Relaxed structures: I-42d CuAlSe2(110) on Cmc21 Sr2Nb2O7(010)

1 cell of CuAlSe2(110) on 2 of Sr2Nb2O7(010), with [1-11] along [10-1]; the film is strained by +3.8% and +0.5% in the plane and −1.9% along its normal. The learned potential PET-MAD placed the film on the substrate, for up to three pairs of terminations. DFT then relaxed up to 6 Å on each side of the interface, with the rest of the substrate held and the rest of the film rigid, and the same atoms of each slab alone.

The interface (12 Al, 12 Cu, 16 Nb, 56 O, 24 Se and 16 Sr atoms), relaxed in r2SCAN+rVV10:
136
Lattice="3.9609 5.7132 0 -3.9609 5.7132 0 0 0 61.44" pbc="T T F"
O 0.003 1.044 6.638
O 0.002 6.757 6.638
O 0.003 3.892 7.016
O 0.003 9.605 7.016
Sr -1.979 8.121 7.327
Sr 1.982 8.121 7.327
Nb 0.004 5.456 7.91
Nb 0.005 11.169 7.91
O -1.979 5.666 8.292
O 1.982 5.666 8.292
O 0.002 1.749 9.319
O 0.002 7.462 9.319
O 0.002 4.607 9.863
O 0.002 10.32 9.863
Nb 0.012 2.877 10.774
Nb 0.012 8.59 10.774
Sr -1.975 5.734 10.926
Sr 1.985 5.734 10.926
O -1.979 2.993 11.009
O 1.982 2.993 11.009
O 0 1.424 12.115
O 0 7.137 12.115
O 0 4.28 12.531
O 0 9.994 12.531
O -1.98 5.855 13.626
O 1.98 5.855 13.626
Sr -1.98 2.875 13.7
Sr 1.98 2.875 13.7
Nb 0 0.006 13.877
Nb 0 5.72 13.877
O 0 1.74 14.795
O 0 7.453 14.795
O 0 4.558 15.298
O 0 10.271 15.298
O -1.98 2.883 16.35
O 1.98 2.883 16.35
Nb 0 2.689 16.652
Nb 0 8.402 16.652
O 0 1.18 17.664
O 0 6.893 17.664
Sr -1.98 5.352 17.82
Sr 1.98 5.352 17.82
O 0 3.9 18.066
O 0 9.613 18.066
O -1.981 6.756 19.907
O 1.981 6.756 19.907
Sr 0 2.495 20.152
Sr 0 8.209 20.152
O -1.98 4.036 20.308
O 1.98 4.036 20.308
Nb -1.98 5.546 21.32
Nb 1.98 5.546 21.32
O 0 0.026 21.622
O 0 5.739 21.622
O -1.98 7.414 22.675
O 1.98 7.414 22.675
O -1.98 4.597 23.177
O 1.98 4.597 23.177
Nb -1.98 2.863 24.095
Nb 1.98 2.863 24.095
Sr 0 0.018 24.272
O 0 2.998 24.346
Sr 0 5.731 24.272
O 0 8.712 24.346
O -1.98 7.137 25.441
O 1.981 7.137 25.441
O -1.98 4.28 25.857
O 1.98 4.28 25.857
O 0.001 5.858 26.949
O -0.001 0.121 26.979
Sr 0.006 2.881 27.016
Sr -0.007 8.586 27
Nb -1.978 5.717 27.218
Nb 1.975 5.706 27.196
O -1.981 7.483 28.069
O 1.982 7.495 28.078
O 1.939 4.566 28.63
O -1.942 4.574 28.666
O -0.021 2.871 29.715
O 0.02 8.634 29.667
Nb 1.967 8.304 29.924
Nb -1.972 8.326 29.983
O -1.943 6.691 30.712
O 1.943 6.702 30.69
Sr 0.003 5.215 31.003
Sr -0.001 11 31.043
O 2.006 3.795 31.426
O -2.008 3.7 31.608
Al -1.918 2.917 33.235
Se 0.018 1.631 33.306
Se -0.018 7.372 33.34
Cu 1.921 3.06 33.401
Se -1.998 4.513 35.087
Cu 0.002 0.235 35.231
Se 1.964 4.577 35.222
Al -0.044 5.934 35.241
Cu -2.015 3.105 37.074
Al 1.952 3.082 37.125
Se -0.038 7.395 37.149
Se -0.024 1.69 37.152
Al -0.028 0.226 39.058
Se -2.021 4.526 39.06
Se 1.964 4.53 39.056
Cu -0.03 5.927 39.063
Se -0.04 1.669 40.992
Al -2.006 3.084 40.994
Cu 1.949 3.068 40.991
Se -0.017 7.387 40.997
Cu -0.03 0.213 42.931
Se -1.997 4.53 42.924
Se 1.94 4.526 42.928
Al -0.028 5.939 42.926
Se -0.016 1.674 44.865
Cu -2.012 3.068 44.859
Al 1.955 3.084 44.862
Se -0.04 7.382 44.86
Al -0.028 0.226 46.794
Se -2.021 4.526 46.797
Se 1.964 4.53 46.792
Cu -0.03 5.927 46.799
Se -0.04 1.669 48.728
Al -2.006 3.084 48.73
Cu 1.949 3.068 48.727
Se -0.017 7.387 48.733
Se 1.945 4.528 50.637
Se -1.987 4.581 50.632
Al 0.007 5.968 50.676
Cu -0.044 0.241 50.791
Se -0.13 1.798 52.631
Al 1.91 3.07 52.587
Se -0.013 7.469 52.554
Cu -2.144 3.453 52.771
Al 0.125 11.169 53.795
Cu -0.09 5.527 53.897
Se 2.015 4.498 54.475
Se -1.993 4.575 54.848

The strained slab of I-42d CuAlSe2(110) alone (12 Al, 12 Cu and 24 Se atoms), relaxed in r2SCAN+rVV10:
48
Lattice="3.9609 5.7132 0 -3.9609 5.7132 0 0 0 35.84" pbc="T T F"
Se -0.025 1.69 6.966
Se 0.019 7.333 7.34
Cu -2.086 8.364 7.916
Al 2.095 8.291 8.018
Cu -0.171 0.578 9.048
Se -2.123 4.634 9.182
Al -0.081 5.905 9.229
Se 1.958 4.591 9.261
Cu -2.035 3.075 11.024
Al 1.976 3.095 11.14
Se -0.019 1.709 11.186
Se -0.047 7.365 11.176
Al -0.036 0.206 13.084
Se -2.029 4.506 13.087
Se 1.955 4.51 13.082
Cu -0.039 5.906 13.089
Se -0.048 1.648 15.018
Cu 1.941 3.048 15.017
Al -2.015 3.063 15.02
Se -0.025 7.367 15.023
Cu -0.039 0.193 16.957
Se -2.006 4.51 16.95
Se 1.932 4.506 16.955
Al -0.037 5.919 16.952
Se -0.025 1.654 18.891
Cu -2.02 3.048 18.885
Al 1.946 3.063 18.888
Se -0.049 7.362 18.886
Al -0.036 0.206 20.82
Se -2.029 4.506 20.823
Se 1.955 4.51 20.818
Cu -0.039 5.906 20.825
Se -0.048 1.648 22.754
Cu 1.941 3.048 22.753
Al -2.015 3.063 22.756
Se -0.025 7.367 22.759
Se 1.937 4.508 24.664
Se -1.995 4.561 24.659
Al -0.001 5.948 24.702
Cu -0.053 0.221 24.817
Al 1.902 3.05 26.613
Se -0.021 7.448 26.58
Se -0.139 1.778 26.657
Cu -2.152 3.432 26.798
Al 0.117 11.148 27.822
Cu -0.099 5.507 27.923
Se 2.006 4.478 28.502
Se -2.002 4.555 28.874
